Relaxed structures from a DFT study of Y on Cu's site at the 1/2⟨110⟩ edge dislocation in Cu (Fm-3m)

They can include metastable forms and reference structures, such as a clean host or a free molecule. Learned potentials proposed many of the starting structures, and made any amorphous part.

The defect in the dipole's cell (Cu743Y), relaxed in PBEsol with the first 500 atoms held:
744
Lattice="39.2928 0 0 0.0652 24.6673 2.1821 0 0 8.7284" pbc="T T T"
Cu 5.089 1.185 0.643
Cu 7.713 1.241 0.63
Cu 12.999 1.242 0.629
Cu 15.63 1.194 0.639
Cu 10.354 1.254 0.627
Cu 18.799 7.198 0.646
Cu 26.096 0.787 0.714
Cu 23.487 0.863 0.704
Cu 20.872 0.974 0.684
Cu 2.47 1.083 0.664
Cu 18.251 1.096 0.66
Cu 4.413 7.314 0.707
Cu 16.393 7.328 0.745
Cu 6.801 7.376 0.841
Cu 14.007 7.36 0.882
Cu 9.194 7.347 0.952
Cu 11.606 7.337 0.968
Cu 11.69 3.262 1.247
Cu 1.09 3.043 1.344
Cu 19.637 3.057 1.338
Cu 3.714 3.163 1.313
Cu 6.355 3.248 1.277
Cu 14.358 3.248 1.267
Cu 17.007 3.177 1.303
Cu 9.016 3.266 1.251
Cu 25.071 9.005 1.345
Cu 27.552 8.967 1.328
Cu 27.433 2.8 1.384
Cu 30.016 2.782 1.385
Cu 32.599 2.797 1.386
Cu 35.184 2.846 1.381
Cu 22.25 2.94 1.364
Cu 24.846 2.852 1.379
Cu 37.776 2.931 1.367
Cu 22.6 9.085 1.366
Cu 20.147 9.207 1.397
Cu 3.089 9.328 1.43
Cu 17.708 9.346 1.448
Cu 22.742 15.31 1.433
Cu 5.526 9.432 1.498
Cu 15.269 9.433 1.52
Cu 20.303 15.45 1.482
Cu 15.375 15.643 1.532
Cu 17.848 15.568 1.511
Cu 7.921 15.679 1.546
Cu 12.893 15.679 1.548
Cu 10.399 9.442 1.607
Cu 12.832 9.444 1.587
Cu 7.966 9.455 1.571
Cu 10.407 15.689 1.554
Cu 10.356 5.27 1.825
Cu 13.034 5.269 1.841
Cu 4.961 5.233 1.935
Cu 15.742 5.24 1.909
Cu 7.671 5.276 1.856
Cu 21.044 5.02 2.031
Cu 38.989 5.01 2.039
Cu 2.3 5.124 2.001
Cu 18.425 5.138 1.986
Cu 28.745 4.833 2.072
Cu 31.298 4.831 2.073
Cu 23.625 4.925 2.056
Cu 26.189 4.862 2.068
Cu 33.853 4.858 2.071
Cu 36.414 4.918 2.061
Cu 23.883 11.112 2.106
Cu 26.346 11.054 2.075
Cu 21.429 11.22 2.137
Cu 24.061 17.325 2.143
Cu 18.982 11.357 2.171
Cu 4.266 11.46 2.203
Cu 6.72 11.522 2.248
Cu 16.533 11.468 2.212
Cu 21.652 17.459 2.234
Cu 24.803 23.457 2.235
Cu 22.181 23.559 2.213
Cu 19.561 23.681 2.189
Cu 3.9 23.779 2.171
Cu 16.947 23.789 2.17
Cu 6.506 23.856 2.16
Cu 9.114 23.892 2.158
Cu 11.727 23.894 2.159
Cu 14.338 23.862 2.16
Cu 9.175 11.532 2.286
Cu 11.625 11.528 2.291
Cu 14.078 11.518 2.26
Cu 19.193 17.585 2.266
Cu 6.636 17.729 2.274
Cu 14.188 17.732 2.275
Cu 16.699 17.677 2.273
Cu 9.154 17.755 2.276
Cu 11.671 17.755 2.277
Cu 3.779 1.138 2.835
Cu 6.399 1.22 2.817
Cu 14.316 1.224 2.814
Cu 16.941 1.15 2.831
Cu 9.031 1.251 2.81
Cu 11.678 1.251 2.809
Cu 24.998 6.94 2.784
Cu 27.512 6.899 2.781
Cu 30.03 6.886 2.78
Cu 32.547 6.896 2.782
Cu 35.064 6.934 2.784
Cu 22.495 7.017 2.787
Cu 37.572 7.008 2.784
Cu 0.765 7.115 2.794
Cu 20.02 7.13 2.805
Cu 3.209 7.248 2.841
Cu 25.143 13.148 2.826
Cu 24.791 0.82 2.893
Cu 27.4 0.765 2.898
Cu 22.18 0.915 2.877
Cu 19.562 1.036 2.854
Cu 17.591 7.269 2.869
Cu 22.69 13.235 2.871
Cu 20.244 13.369 2.907
Cu 17.794 13.494 2.938
Cu 5.608 7.36 2.953
Cu 15.2 7.36 2.996
Cu 5.47 13.57 2.965
Cu 7.936 13.607 2.993
Cu 10.403 13.612 3.007
Cu 12.869 13.604 2.997
Cu 15.334 13.572 2.97
Cu 20.692 19.578 3.042
Cu 18.099 19.684 3.009
Cu 7.864 19.8 2.985
Cu 10.417 19.815 2.985
Cu 12.971 19.803 2.987
Cu 15.529 19.76 2.993
Cu 12.81 7.347 3.118
Cu 7.995 7.365 3.088
Cu 23.334 19.458 3.099
Cu 10.399 7.336 3.155
Cu 7.683 3.263 3.444
Cu 10.353 3.264 3.428
Cu 13.026 3.259 3.437
Cu 20.946 2.996 3.534
Cu 39.077 2.984 3.539
Cu 2.4 3.104 3.512
Cu 18.324 3.12 3.504
Cu 5.032 3.214 3.477
Cu 15.685 3.222 3.467
Cu 23.833 9.04 3.537
Cu 26.311 8.982 3.518
Cu 28.795 8.958 3.506
Cu 26.14 2.821 3.565
Cu 28.725 2.787 3.567
Cu 31.308 2.786 3.568
Cu 33.891 2.817 3.567
Cu 23.549 2.892 3.555
Cu 36.479 2.884 3.558
Cu 21.371 9.142 3.562
Cu 1.87 9.259 3.587
Cu 18.926 9.278 3.602
Cu 4.307 9.389 3.643
Cu 23.96 15.253 3.582
Cu 21.523 15.38 3.643
Cu 14.05 9.445 3.74
Cu 16.489 9.4 3.664
Cu 6.747 9.452 3.719
Cu 19.077 15.513 3.68
Cu 16.613 15.611 3.704
Cu 6.678 15.664 3.721
Cu 9.164 15.687 3.733
Cu 11.65 15.686 3.735
Cu 14.135 15.665 3.723
Cu 22.108 21.536 3.732
Cu 19.487 21.659 3.703
Cu 6.545 21.821 3.673
Cu 14.296 21.827 3.674
Cu 16.885 21.76 3.683
Cu 9.128 21.856 3.671
Cu 11.711 21.858 3.672
Cu 9.183 9.448 3.778
Cu 11.615 9.441 3.786
Cu 24.745 21.429 3.769
Cu 9.018 5.274 4.016
Cu 11.693 5.269 4.009
Cu 17.093 5.196 4.133
Cu 6.315 5.265 4.074
Cu 14.385 5.262 4.051
Cu 24.909 4.889 4.246
Cu 35.132 4.884 4.25
Cu 22.338 4.968 4.228
Cu 37.699 4.961 4.234
Cu 0.993 5.065 4.204
Cu 19.741 5.077 4.194
Cu 3.622 5.183 4.154
Cu 27.468 4.844 4.253
Cu 30.021 4.828 4.255
Cu 32.575 4.841 4.255
Cu 25.114 11.077 4.273
Cu 22.654 11.16 4.304
Cu 20.205 11.288 4.336
Cu 5.203 23.822 4.347
Cu 15.642 23.831 4.346
Cu 7.809 23.879 4.34
Cu 10.42 23.897 4.341
Cu 13.033 23.882 4.341
Cu 17.758 11.419 4.373
Cu 5.492 11.499 4.407
Cu 15.305 11.501 4.418
Cu 22.862 17.388 4.38
Cu 20.428 17.526 4.438
Cu 26.115 23.425 4.424
Cu 23.492 23.503 4.407
Cu 20.87 23.62 4.383
Cu 18.253 23.739 4.361
Cu 7.948 11.531 4.452
Cu 10.4 11.53 4.475
Cu 12.851 11.526 4.461
Cu 17.949 17.636 4.453
Cu 7.895 17.745 4.457
Cu 12.93 17.747 4.459
Cu 15.445 17.709 4.456
Cu 10.413 17.758 4.459
Cu 20.872 0.974 5.048
Cu 2.47 1.083 5.029
Cu 18.251 1.096 5.024
Cu 5.089 1.185 5.007
Cu 7.713 1.241 4.994
Cu 12.999 1.242 4.993
Cu 15.63 1.194 5.003
Cu 10.354 1.254 4.991
Cu 26.254 6.915 4.964
Cu 28.771 6.889 4.962
Cu 31.288 6.888 4.963
Cu 33.806 6.911 4.966
Cu 23.744 6.974 4.967
Cu 36.32 6.966 4.966
Cu 21.253 7.069 4.975
Cu 38.819 7.058 4.969
Cu 1.993 7.179 4.992
Cu 18.799 7.198 5.011
Cu 23.916 13.183 5.031
Cu 26.096 0.787 5.079
Cu 23.487 0.863 5.068
Cu 4.413 7.314 5.071
Cu 16.393 7.328 5.109
Cu 21.467 13.3 5.072
Cu 19.02 13.436 5.105
Cu 16.565 13.54 5.136
Cu 6.801 7.376 5.206
Cu 14.007 7.36 5.246
Cu 6.703 13.594 5.162
Cu 9.17 13.612 5.185
Cu 11.636 13.61 5.187
Cu 14.101 13.593 5.167
Cu 22.005 19.517 5.248
Cu 19.391 19.634 5.205
Cu 16.812 19.727 5.182
Cu 6.586 19.781 5.169
Cu 9.141 19.811 5.166
Cu 11.694 19.812 5.167
Cu 14.249 19.785 5.171
Cu 9.194 7.347 5.316
Cu 11.606 7.337 5.332
Cu 24.681 19.411 5.322
Cu 6.355 3.248 5.641
Cu 14.358 3.248 5.632
Cu 9.016 3.266 5.615
Cu 11.69 3.262 5.612
Cu 27.433 2.8 5.749
Cu 35.184 2.846 5.746
Cu 22.25 2.94 5.728
Cu 24.846 2.852 5.743
Cu 37.776 2.931 5.731
Cu 1.09 3.043 5.708
Cu 19.637 3.057 5.702
Cu 3.714 3.163 5.677
Cu 17.007 3.177 5.668
Cu 25.071 9.005 5.709
Cu 27.552 8.967 5.693
Cu 22.6 9.085 5.73
Cu 30.016 2.782 5.75
Cu 32.599 2.797 5.75
Cu 20.147 9.207 5.761
Cu 3.089 9.328 5.794
Cu 17.708 9.346 5.812
Cu 22.742 15.31 5.798
Cu 20.303 15.45 5.846
Cu 5.526 9.432 5.862
Cu 15.269 9.433 5.884
Cu 7.966 9.455 5.936
Cu 15.375 15.643 5.896
Cu 17.848 15.568 5.875
Cu 7.921 15.679 5.91
Cu 10.407 15.689 5.918
Cu 12.893 15.679 5.912
Cu 23.424 21.477 5.933
Cu 20.795 21.598 5.898
Cu 18.184 21.713 5.874
Cu 5.251 21.791 5.859
Cu 7.837 21.843 5.854
Cu 13.003 21.847 5.855
Cu 15.589 21.798 5.86
Cu 10.42 21.861 5.854
Cu 10.399 9.442 5.971
Cu 12.832 9.444 5.951
Cu 7.671 5.276 6.22
Cu 10.356 5.27 6.189
Cu 13.034 5.268 6.205
Cu 18.425 5.138 6.35
Cu 4.961 5.233 6.299
Cu 15.742 5.24 6.273
Cu 28.745 4.833 6.436
Cu 31.298 4.831 6.437
Cu 23.625 4.925 6.421
Cu 26.189 4.862 6.432
Cu 33.853 4.858 6.435
Cu 36.414 4.918 6.425
Cu 21.044 5.02 6.395
Cu 38.989 5.01 6.403
Cu 2.3 5.124 6.365
Cu 26.346 11.054 6.439
Cu 23.883 11.112 6.471
Cu 21.429 11.22 6.501
Cu 18.982 11.357 6.535
Cu 24.061 17.325 6.507
Cu 3.9 23.779 6.536
Cu 16.947 23.789 6.534
Cu 6.506 23.856 6.524
Cu 9.114 23.892 6.523
Cu 11.727 23.894 6.523
Cu 14.338 23.862 6.525
Cu 4.266 11.46 6.567
Cu 6.72 11.522 6.612
Cu 9.175 11.532 6.65
Cu 14.078 11.518 6.624
Cu 16.533 11.468 6.577
Cu 21.652 17.459 6.599
Cu 19.193 17.585 6.631
Cu 6.636 17.729 6.638
Cu 14.188 17.732 6.639
Cu 16.699 17.677 6.637
Cu 9.154 17.755 6.641
Cu 11.671 17.755 6.642
Cu 24.803 23.457 6.599
Cu 22.181 23.559 6.577
Cu 19.561 23.681 6.553
Cu 11.625 11.528 6.655
Cu 24.998 6.94 7.148
Cu 27.512 6.899 7.145
Cu 30.03 6.886 7.144
Cu 32.547 6.896 7.146
Cu 35.064 6.934 7.148
Cu 37.572 7.008 7.148
Cu 22.18 0.915 7.241
Cu 19.562 1.036 7.218
Cu 3.779 1.138 7.199
Cu 6.399 1.22 7.181
Cu 14.316 1.224 7.178
Cu 16.941 1.15 7.195
Cu 9.031 1.251 7.173
Cu 11.678 1.251 7.173
Cu 22.495 7.017 7.151
Cu 0.765 7.115 7.157
Cu 20.02 7.13 7.168
Cu 3.209 7.248 7.204
Cu 17.591 7.269 7.233
Cu 25.143 13.148 7.19
Cu 22.69 13.235 7.235
Cu 24.791 0.82 7.256
Cu 27.4 0.765 7.262
Cu 5.608 7.36 7.316
Cu 20.244 13.369 7.271
Cu 17.794 13.494 7.303
Cu 5.47 13.57 7.33
Cu 15.334 13.572 7.334
Cu 7.864 19.8 7.349
Cu 10.417 19.815 7.349
Cu 15.2 7.36 7.36
Cu 7.936 13.607 7.357
Cu 10.403 13.612 7.371
Cu 12.869 13.604 7.362
Cu 20.692 19.578 7.406
Cu 18.099 19.684 7.374
Cu 12.971 19.803 7.351
Cu 15.529 19.76 7.357
Cu 10.399 7.336 7.519
Cu 12.809 7.347 7.482
Cu 7.995 7.365 7.452
Cu 23.334 19.458 7.463
Cu 5.032 3.214 7.841
Cu 15.685 3.222 7.83
Cu 7.683 3.263 7.808
Cu 10.353 3.264 7.792
Cu 13.026 3.259 7.801
Cu 26.14 2.821 7.929
Cu 28.725 2.787 7.931
Cu 31.308 2.786 7.932
Cu 33.891 2.817 7.931
Cu 23.549 2.892 7.919
Cu 36.479 2.884 7.921
Cu 20.946 2.996 7.898
Cu 39.077 2.984 7.902
Cu 2.4 3.104 7.875
Cu 18.324 3.12 7.868
Cu 23.833 9.04 7.901
Cu 26.311 8.982 7.882
Cu 28.795 8.958 7.869
Cu 21.371 9.142 7.926
Cu 23.96 15.253 7.947
Cu 1.87 9.259 7.951
Cu 18.926 9.278 7.965
Cu 4.307 9.389 8.007
Cu 16.489 9.4 8.028
Cu 21.523 15.379 8.007
Cu 19.077 15.513 8.045
Cu 6.545 21.821 8.037
Cu 14.296 21.827 8.038
Cu 16.885 21.76 8.048
Cu 9.128 21.856 8.036
Cu 11.711 21.858 8.036
Cu 9.183 9.448 8.142
Cu 14.05 9.445 8.104
Cu 6.747 9.452 8.083
Cu 16.613 15.611 8.069
Cu 6.678 15.664 8.086
Cu 9.164 15.687 8.098
Cu 11.65 15.686 8.099
Cu 14.135 15.665 8.088
Cu 24.745 21.429 8.134
Cu 22.108 21.536 8.097
Cu 19.487 21.659 8.067
Cu 11.615 9.441 8.15
Cu 6.315 5.265 8.438
Cu 9.018 5.274 8.38
Cu 11.693 5.269 8.373
Cu 14.385 5.262 8.414
Cu 3.622 5.183 8.518
Cu 17.093 5.196 8.497
Cu 27.468 4.844 8.616
Cu 30.021 4.828 8.618
Cu 32.575 4.841 8.619
Cu 24.909 4.889 8.609
Cu 35.132 4.884 8.613
Cu 22.338 4.968 8.592
Cu 37.699 4.961 8.597
Cu 0.993 5.065 8.568
Cu 19.741 5.077 8.558
Cu 25.114 11.077 8.637
Cu 22.654 11.16 8.668
Cu 20.205 11.288 8.699
Cu 17.758 11.419 8.737
Cu 22.862 17.388 8.744
Cu 20.87 23.62 8.748
Cu 18.253 23.739 8.725
Cu 5.203 23.822 8.711
Cu 15.642 23.831 8.711
Cu 7.809 23.879 8.705
Cu 10.42 23.897 8.706
Cu 13.033 23.882 8.706
Cu 5.492 11.499 8.771
Cu 7.948 11.531 8.816
Cu 10.4 11.53 8.839
Cu 12.851 11.526 8.825
Cu 15.305 11.501 8.782
Cu 20.428 17.526 8.803
Cu 17.949 17.636 8.818
Cu 7.895 17.745 8.822
Cu 12.93 17.747 8.823
Cu 15.445 17.709 8.821
Cu 10.413 17.758 8.824
Cu 26.115 23.425 8.789
Cu 23.492 23.503 8.771
Cu 26.254 6.915 9.328
Cu 28.771 6.889 9.326
Cu 31.288 6.888 9.327
Cu 33.806 6.911 9.329
Cu 23.744 6.974 9.331
Cu 36.32 6.966 9.33
Cu 21.253 7.069 9.338
Cu 38.819 7.058 9.332
Cu 1.993 7.179 9.356
Cu 23.916 13.183 9.396
Cu 21.467 13.3 9.436
Cu 19.02 13.436 9.47
Cu 16.565 13.54 9.501
Cu 6.703 13.594 9.527
Cu 9.17 13.612 9.549
Cu 14.101 13.593 9.532
Cu 16.812 19.727 9.546
Cu 6.586 19.781 9.534
Cu 9.141 19.811 9.531
Cu 11.694 19.812 9.532
Cu 14.249 19.785 9.536
Cu 11.636 13.61 9.552
Cu 22.005 19.517 9.613
Cu 19.391 19.634 9.57
Cu 24.681 19.411 9.687
Cu 18.184 21.713 10.239
Cu 5.251 21.791 10.224
Cu 7.837 21.843 10.218
Cu 13.003 21.847 10.22
Cu 15.589 21.798 10.224
Cu 10.42 21.861 10.219
Cu 23.424 21.477 10.297
Cu 20.795 21.598 10.263
Cu 28.699 0.755 0.719
Cu 31.31 0.758 0.715
Cu 33.922 0.794 0.705
Cu 36.532 0.863 0.701
Cu 39.158 0.977 0.693
Cu 30.037 8.952 1.323
Cu 32.524 8.957 1.332
Cu 35.008 8.989 1.347
Cu 37.484 9.069 1.363
Cu 0.649 9.188 1.386
Cu 34.93 15.131 1.434
Cu 25.176 15.213 1.362
Cu 37.357 15.311 1.438
Cu 0.52 15.431 1.478
Cu 2.978 15.555 1.507
Cu 5.444 15.638 1.529
Cu 28.823 17.302 1.918
Cu 31.225 17.298 1.922
Cu 26.435 17.281 2.003
Cu 28.812 11.033 2.054
Cu 31.276 11.026 2.059
Cu 33.744 11.034 2.085
Cu 36.21 11.088 2.113
Cu 38.664 11.203 2.135
Cu 1.819 11.338 2.163
Cu 33.598 17.214 2.175
Cu 36.106 17.358 2.24
Cu 38.523 17.452 2.221
Cu 27.425 23.406 2.249
Cu 32.69 23.421 2.238
Cu 35.336 23.469 2.222
Cu 37.999 23.593 2.231
Cu 1.298 23.675 2.196
Cu 1.667 17.574 2.271
Cu 4.143 17.671 2.273
Cu 30.057 23.399 2.253
Cu 27.596 13.117 2.781
Cu 30.049 13.113 2.768
Cu 32.501 13.105 2.794
Cu 30.007 0.751 2.898
Cu 32.62 0.769 2.894
Cu 35.23 0.819 2.887
Cu 37.839 0.907 2.876
Cu 1.166 1.026 2.862
Cu 34.957 13.098 2.866
Cu 37.407 13.223 2.876
Cu 0.564 13.35 2.903
Cu 3.014 13.479 2.932
Cu 2.747 19.677 3.018
Cu 5.311 19.756 2.994
Cu 0.164 19.573 3.055
Cu 26.033 19.384 3.181
Cu 28.723 19.375 3.223
Cu 31.389 19.37 3.211
Cu 34.097 19.381 3.172
Cu 36.844 19.486 3.16
Cu 31.28 8.954 3.508
Cu 33.766 8.97 3.521
Cu 36.247 9.025 3.536
Cu 26.395 15.198 3.505
Cu 28.828 15.198 3.454
Cu 31.263 15.193 3.465
Cu 38.715 9.125 3.553
Cu 33.701 15.161 3.561
Cu 36.15 15.238 3.613
Cu 38.598 15.357 3.64
Cu 1.75 15.495 3.673
Cu 4.208 15.602 3.7
Cu 35.393 21.432 3.742
Cu 1.37 21.652 3.716
Cu 3.961 21.753 3.687
Cu 27.396 21.386 3.801
Cu 30.061 21.383 3.812
Cu 32.719 21.395 3.78
Cu 38.061 21.545 3.759
Cu 27.625 17.293 4.127
Cu 30.023 17.305 4.087
Cu 27.577 11.039 4.243
Cu 30.043 11.03 4.234
Cu 32.399 17.277 4.189
Cu 32.51 11.03 4.252
Cu 34.976 11.048 4.288
Cu 37.438 11.143 4.303
Cu 0.599 11.266 4.327
Cu 25.247 17.287 4.255
Cu 34.861 17.279 4.281
Cu 3.043 11.402 4.362
Cu 37.333 17.371 4.353
Cu 0.439 17.51 4.433
Cu 28.745 23.396 4.432
Cu 31.386 23.403 4.428
Cu 34.025 23.445 4.396
Cu 36.652 23.502 4.397
Cu 39.287 23.617 4.397
Cu 2.601 23.73 4.367
Cu 2.9 17.625 4.451
Cu 5.389 17.705 4.455
Cu 28.818 13.112 4.949
Cu 39.145 0.961 5.05
Cu 26.368 13.126 4.983
Cu 31.27 13.109 4.958
Cu 33.726 13.11 5.01
Cu 36.182 13.168 5.046
Cu 28.7 0.755 5.081
Cu 31.312 0.758 5.079
Cu 33.927 0.793 5.073
Cu 36.537 0.862 5.064
Cu 38.641 13.27 5.069
Cu 1.793 13.415 5.098
Cu 4.244 13.529 5.13
Cu 1.455 19.624 5.219
Cu 4.029 19.719 5.185
Cu 32.706 19.406 5.343
Cu 35.422 19.416 5.349
Cu 38.139 19.503 5.277
Cu 27.382 19.375 5.39
Cu 30.054 19.377 5.411
Cu 30.034 15.194 5.632
Cu 30.034 8.947 5.684
Cu 32.524 8.954 5.695
Cu 35.009 8.986 5.713
Cu 37.484 9.067 5.725
Cu 0.652 9.181 5.747
Cu 25.175 15.213 5.725
Cu 27.608 15.195 5.655
Cu 32.471 15.187 5.685
Cu 34.923 15.216 5.773
Cu 37.391 15.268 5.797
Cu 0.536 15.424 5.839
Cu 2.982 15.552 5.869
Cu 5.446 15.638 5.892
Cu 34.058 21.469 5.906
Cu 36.711 21.471 5.925
Cu 0.057 21.585 5.915
Cu 2.663 21.703 5.883
Cu 26.066 21.399 5.969
Cu 28.727 21.384 5.99
Cu 31.39 21.398 5.989
Cu 28.815 17.304 6.27
Cu 31.207 17.294 6.301
Cu 33.61 17.322 6.314
Cu 28.808 11.029 6.417
Cu 31.269 11.009 6.417
Cu 33.743 11.029 6.446
Cu 26.432 17.28 6.366
Cu 36.145 17.293 6.39
Cu 36.211 11.085 6.472
Cu 38.674 11.181 6.493
Cu 1.822 11.334 6.526
Cu 38.529 17.431 6.592
Cu 1.67 17.569 6.621
Cu 4.143 17.669 6.635
Cu 27.426 23.406 6.611
Cu 30.061 23.4 6.614
Cu 32.705 23.423 6.605
Cu 35.346 23.468 6.59
Cu 37.962 23.548 6.573
Cu 1.292 23.669 6.562
Cu 27.592 13.115 7.145
Cu 30.037 13.097 7.128
Cu 32.48 13.062 7.149
Cu 37.844 0.914 7.242
Cu 1.163 1.025 7.221
Cu 34.957 13.104 7.202
Cu 37.429 13.172 7.23
Cu 30.002 0.756 7.265
Cu 32.619 0.771 7.258
Cu 35.231 0.824 7.252
Cu 0.572 13.338 7.266
Cu 3.016 13.477 7.297
Cu 0.154 19.56 7.425
Cu 33.975 19.583 7.437
Cu 2.747 19.674 7.381
Cu 5.31 19.756 7.358
Cu 26.034 19.382 7.544
Cu 36.795 19.444 7.48
Cu 28.719 19.375 7.588
Cu 31.387 19.381 7.587
Cu 28.815 15.193 7.822
Cu 31.234 15.158 7.821
Cu 31.28 8.95 7.872
Cu 33.767 8.967 7.885
Cu 36.248 9.023 7.9
Cu 38.716 9.121 7.919
Cu 33.668 15.104 7.872
Cu 26.391 15.197 7.869
Cu 36.184 15.159 7.946
Cu 38.615 15.333 7.998
Cu 1.758 15.49 8.04
Cu 4.211 15.601 8.063
Cu 35.403 21.459 8.132
Cu 38.035 21.53 8.097
Cu 1.361 21.646 8.076
Cu 3.959 21.752 8.051
Cu 27.392 21.387 8.164
Cu 30.05 21.387 8.176
Cu 32.679 21.447 8.181
Cu 32.301 17.236 8.49
Cu 27.597 17.295 8.495
Cu 29.956 17.302 8.452
Cu 27.578 11.04 8.609
Cu 30.043 11.025 8.599
Cu 32.509 11.021 8.616
Cu 34.978 11.049 8.644
Cu 25.235 17.287 8.622
Y 34.856 17.433 8.647
Cu 37.44 11.132 8.669
Cu 0.596 11.267 8.695
Cu 3.042 11.403 8.728
Cu 37.438 17.348 8.741
Cu 2.596 23.727 8.729
Cu 0.509 17.508 8.799
Cu 2.926 17.626 8.816
Cu 5.399 17.705 8.819
Cu 28.74 23.398 8.796
Cu 31.366 23.418 8.8
Cu 34.027 23.445 8.777
Cu 36.662 23.518 8.766
Cu 39.276 23.611 8.751
Cu 26.37 13.126 9.348
Cu 28.822 13.112 9.318
Cu 31.273 13.103 9.324
Cu 33.726 13.091 9.367
Cu 36.187 13.144 9.411
Cu 38.631 13.282 9.439
Cu 1.787 13.417 9.466
Cu 4.241 13.53 9.495
Cu 38.124 19.523 9.633
Cu 1.457 19.628 9.581
Cu 4.031 19.722 9.552
Cu 32.754 19.351 9.741
Cu 27.38 19.377 9.758
Cu 30.054 19.373 9.772
Cu 35.531 19.641 9.831
Cu 27.61 15.195 10.021
Cu 30.046 15.197 10.001
Cu 32.491 15.188 10.029
Cu 2.665 21.705 10.245
Cu 26.066 21.4 10.334
Cu 34.011 21.443 10.328
Cu 0.069 21.596 10.274
Cu 36.802 21.577 10.33
Cu 28.723 21.385 10.355
Cu 31.378 21.383 10.355
